Relaxed structures from a DFT study of the Nb vacancy on Al-terminated D022 Al3Nb(110)

They can include metastable forms and reference structures, such as a clean host or a free molecule. Learned potentials proposed many of the starting structures, and made any amorphous part.

A slab (Al48Nb15), relaxed in r2SCAN with the first 32 atoms held:
63
Lattice="10.1489 0 0 4.3537 9.1676 0 0 0 24" pbc="T T F"
Al 0 0 6.5
Al 5.074 0 6.5
Nb 3.626 2.292 6.5
Nb 8.7 2.292 6.5
Al 2.177 4.584 6.5
Al 7.251 4.584 6.5
Nb 5.803 6.876 6.5
Nb 10.877 6.876 6.5
Al 2.537 0 7.856
Al 7.612 0 7.856
Al 1.088 2.292 7.856
Al 6.163 2.292 7.856
Al 4.714 4.584 7.856
Al 9.789 4.584 7.856
Al 3.265 6.876 7.856
Al 8.34 6.876 7.856
Nb 0 0 9.211
Nb 5.074 0 9.211
Al 3.626 2.292 9.211
Al 8.7 2.292 9.211
Nb 2.177 4.584 9.211
Nb 7.251 4.584 9.211
Al 5.803 6.876 9.211
Al 10.877 6.876 9.211
Al 2.537 0 10.567
Al 7.612 0 10.567
Al 1.088 2.292 10.567
Al 6.163 2.292 10.567
Al 4.714 4.584 10.567
Al 9.789 4.584 10.567
Al 3.265 6.876 10.567
Al 8.34 6.876 10.567
Nb 3.606 2.277 11.935
Nb 8.7 2.292 11.916
Al 2.178 4.582 11.907
Al 7.252 4.582 11.901
Nb 5.804 6.873 11.916
Nb 10.898 6.887 11.934
Al 9.429 9.166 11.907
Al 4.354 9.166 12.038
Al 6.156 2.299 13.244
Al 4.72 4.572 13.244
Al 9.785 4.593 13.244
Al 8.348 6.864 13.244
Al 7.59 0.026 13.268
Al 11.224 2.322 13.267
Al 3.282 6.842 13.268
Al 6.915 9.138 13.268
Nb 2.18 4.58 14.607
Nb 7.254 4.58 14.595
Nb 9.431 9.163 14.607
Al 8.761 2.196 14.799
Al 3.594 2.266 14.825
Al 10.913 6.893 14.825
Al 5.747 6.964 14.799
Al 6.219 2.271 15.849
Al 9.783 4.525 15.849
Al 4.726 4.632 15.849
Al 8.291 6.887 15.849
Al 2.536 0.036 15.991
Al 1.127 2.267 15.991
Al 13.382 6.891 15.991
Al 11.973 9.122 15.99

A slab (Al48Nb15), relaxed in r2SCAN with the first 32 atoms held:
63
Lattice="10.1489 0 0 4.3537 9.1676 0 0 0 24" pbc="T T F"
Al 0 0 6.5
Al 5.074 0 6.5
Nb 3.626 2.292 6.5
Nb 8.7 2.292 6.5
Al 2.177 4.584 6.5
Al 7.251 4.584 6.5
Nb 5.803 6.876 6.5
Nb 10.877 6.876 6.5
Al 2.537 0 7.856
Al 7.612 0 7.856
Al 1.088 2.292 7.856
Al 6.163 2.292 7.856
Al 4.714 4.584 7.856
Al 9.789 4.584 7.856
Al 3.265 6.876 7.856
Al 8.34 6.876 7.856
Nb 0 0 9.211
Nb 5.074 0 9.211
Al 3.626 2.292 9.211
Al 8.7 2.292 9.211
Nb 2.177 4.584 9.211
Nb 7.251 4.584 9.211
Al 5.803 6.876 9.211
Al 10.877 6.876 9.211
Al 2.537 0 10.567
Al 7.612 0 10.567
Al 1.088 2.292 10.567
Al 6.163 2.292 10.567
Al 4.714 4.584 10.567
Al 9.789 4.584 10.567
Al 3.265 6.876 10.567
Al 8.34 6.876 10.567
Al 5.078 0.001 11.901
Nb 8.694 2.302 11.918
Al 2.177 4.583 11.895
Al 7.249 4.578 11.906
Nb 5.81 6.859 11.933
Nb 10.899 6.894 11.932
Al 0.003 0.006 11.961
Nb 3.595 2.266 11.959
Al 6.152 2.3 13.241
Al 9.796 4.591 13.226
Al 8.348 6.861 13.247
Al 6.908 9.137 13.22
Al 7.598 0.011 13.256
Al 4.711 4.57 13.252
Al 3.28 6.855 13.28
Al 11.218 2.318 13.381
Nb 5.087 0.013 14.619
Nb 7.264 4.554 14.627
Nb 12.305 4.622 14.572
Al 8.672 2.244 14.735
Al 3.525 2.26 14.838
Al 10.91 6.902 14.792
Al 4.364 9.076 14.815
Al 5.785 6.794 14.865
Al 9.856 4.54 15.814
Al 6.162 2.281 15.87
Al 4.67 4.562 15.883
Al 8.348 6.826 15.871
Al 6.973 9.065 15.872
Al 13.347 6.798 16.015
Al 12.014 9.127 16.01
